Relaxed surfaces of CaNiGa4 (Cmcm)

Miller indices refer to the conventional cell with roughly a = 4.1 Å, b = 15.5 Å, c = 6.7 Å. A slab's termination, or an adsorbate's site, needn't be the most stable one. Unless it was free, the lattice is the bulk crystal's, which may come from another functional.

A (112) slab with CO added as an adsorbate (1 C, 6 Ca, 24 Ga, 6 Ni and 1 O atoms), relaxed in RPBE with the first 19 atoms held:
38
Lattice="8.1345 0 0 -2.1481 10.5258 0 0 0 21.7104" pbc="T T F"
Ga 3.043 10.226 6.253
Ga 6.655 2.298 6.705
Ca 4.628 7.492 6.736
Ni 4.334 1.89 6.81
Ga 4.504 4.314 6.769
Ga 7.049 5.233 7.034
Ca 1.472 3.058 7.102
Ga 1.729 6.218 7.12
Ga -2.112 10.447 7.095
Ga -0.5 8.095 7.178
Ga 2.734 0.275 7.581
Ni 1.829 8.573 7.621
Ni 3.117 5.063 8.833
Ga 4.212 2.755 9.041
Ca 5.707 0.084 9.296
Ga 3.164 7.531 9.442
Ga 5.417 5.465 9.478
Ga 7.061 3.101 9.605
Ga 5.986 8.364 9.605
Ga 0.564 0.744 9.718
Ga 0.674 9.178 9.767
Ca 0.281 6.101 9.898
Ni 2.873 1.128 10.35
Ga 1.816 3.474 10.278
Ga 3.227 5.85 11.522
Ni 2.005 8.098 11.596
Ga 4.324 8.588 12.049
Ga 7.089 0.921 12.147
Ca 4.598 3.107 12.102
Ga 5.934 6.218 12.097
Ga 2.088 10.472 12.075
Ga 1.524 1.746 12.405
Ga -0.565 3.86 12.463
Ca -0.788 9.148 12.479
Ni 1.813 4.202 12.737
Ga 0.799 6.426 12.91
C 2.585 4.083 14.318
O 3.077 4.024 15.379

A (112) slab (6 Ca, 24 Ga and 6 Ni atoms), relaxed in RPBE with the first 19 atoms held:
36
Lattice="8.1345 0 0 -2.1481 10.5258 0 0 0 21.7104" pbc="T T F"
Ga 3.043 10.226 6.253
Ga 6.655 2.298 6.705
Ca 4.628 7.492 6.736
Ni 4.334 1.89 6.81
Ga 4.504 4.314 6.769
Ga 7.049 5.233 7.034
Ca 1.472 3.058 7.102
Ga 1.729 6.218 7.12
Ga -2.112 10.447 7.095
Ga -0.5 8.095 7.178
Ga 2.734 0.275 7.581
Ni 1.829 8.573 7.621
Ni 3.117 5.063 8.833
Ga 4.212 2.755 9.041
Ca 5.707 0.084 9.296
Ga 3.164 7.531 9.442
Ga 5.417 5.465 9.478
Ga 7.061 3.101 9.605
Ga 5.986 8.364 9.605
Ga 0.573 0.75 9.735
Ga 0.666 9.191 9.769
Ca 0.283 6.115 9.915
Ga 1.773 3.441 10.172
Ni 2.869 1.139 10.371
Ni 2.011 8.16 11.587
Ga 3.255 5.94 11.654
Ga 4.336 8.648 12.036
Ca 4.517 3.157 12.106
Ga 5.953 6.295 12.12
Ga 2.11 10.522 12.084
Ga 7.078 0.976 12.202
Ni 1.646 4.318 12.397
Ga 1.494 1.895 12.471
Ga -0.67 3.904 12.529
Ca -0.784 9.247 12.478
Ga 0.789 6.512 12.958
